Relaxed surfaces of PbLa2I2 (P-3m1)

Miller indices refer to the conventional cell with roughly a = 4.5 Å, c = 11.1 Å. A slab's termination, or an adsorbate's site, needn't be the most stable one. Unless it was free, the lattice is the bulk crystal's, which may come from another functional.

A (0001) slab (2 I, 2 La and 1 Pb atoms), relaxed in r2SCAN+rVV10:
5
Lattice="4.6445 0 0 -2.3223 4.0223 0 0 0 23.1632" pbc="T T F"
I 0 2.682 7.811
La 2.322 1.341 9.774
Pb 0 0 11.582
La 0 2.682 13.389
I 2.322 1.341 15.352

A (0001) slab (4 I, 4 La and 2 Pb atoms), relaxed in r2SCAN+rVV10 with the first 6 atoms held:
10
Lattice="4.6445 0 0 -2.3223 4.0223 0 0 0 34.0266" pbc="T T F"
Pb 0 0 11.582
La 0 2.682 13.391
I 2.322 1.341 15.343
I 0 2.682 18.683
La 2.322 1.341 20.635
Pb 0 0 22.445
I 0 2.682 7.811
La 2.322 1.341 9.774
La 0 2.682 24.252
I 2.322 1.341 26.216
